Co2Al2SiGe (P4/nmm)

Co2Al2SiGe was modelled from CoAlGe (P4/nmm; itself a constructed crystal) by making a 2 + 2 superlattice of Ge and Si (001) planes (on the ordered crystal's own axes).

PBEsol: plane-wave DFT (VASP), gave the structure
PET-OMat-S: machine-learned potential, relaxed for itself
SOGGA11: plane-wave DFT (VASP), relaxed for itself

Computing times, on virtual CPUs of a shared Intel Xeon server
Method | k-points | One run
PBEsol (VASP) | 8×8×3 | not given
SOGGA11 (VASP) | 8×8×3 | not given
r2SCAN (GPAW) | 8×8×3 | 2.1 min on 8 CPUs
PET-OMat-S | n/a | under 1 s on 1 CPU
PBEsol+DMFT (w2dynamics) | 10×10×4 | not given
One run is the wall time to compute the 12-atom cell from scratch, at fixed geometry with those k-points, plus any analysis of its bands, orbitals and charges, which differs between methods. DMFT's k-points and times are for primitive cells, which can have fewer atoms, and one run covers its bands and all the iterations of its loop.

The properties listed below are for a state with no moment on Co. SOGGA11 is a GGA of the Minnesota family, which keeps the gradient expansion to second order and was otherwise fitted to molecules. The density of states is a broadened average over interpolated bands, and can be 20% or more from the value at the Fermi level itself. A review of the runs doubts the formation energy and density of states from r2SCAN (GPAW), as a missing or small moment may come from starting with too little spin, or none.

Tetragonal, P4/nmm (No. 129, origin choice 1), with a = 3.830 Å, c = 10.963 Å
Al 2c (1/2, 0, 0.1468), 2c (0, 1/2, 0.3588)
Co 2a (0, 0, 0), 2b (0, 0, 1/2)
Si 2c (1/2, 0, 0.3750)
Ge 2c (0, 1/2, 0.1330)

Property | Method and value
Formation energy (eV/atom) | PBEsol gives −0.447, PET-OMat-S gives −0.402, SOGGA11 gives −0.451
Volume per atom (Å³) | PBEsol gives 13.40, PET-OMat-S gives 13.85, SOGGA11 gives 14.27
Bulk modulus (GPa) | PET-OMat-S gives 135
Density of states within 0.4 eV of E_F (states/eV per atom) | PBEsol gives 0.53, SOGGA11 gives 0.58

It has no band gap in PBEsol, and the states at the Fermi level are mainly Co d. Dynamical mean-field theory (PBEsol+DMFT in w2dynamics; U = 7.3 eV and J = 0.88 eV on Co d) describes the paramagnet at 600 K. Such results depend on U and J. The paramagnet is a Fermi liquid. It has a mass enhancement of 1.4 and no large unscreened d moment.

At 0 K, PET-OMat-S finds no imaginary vibration in a supercell of 48 atoms.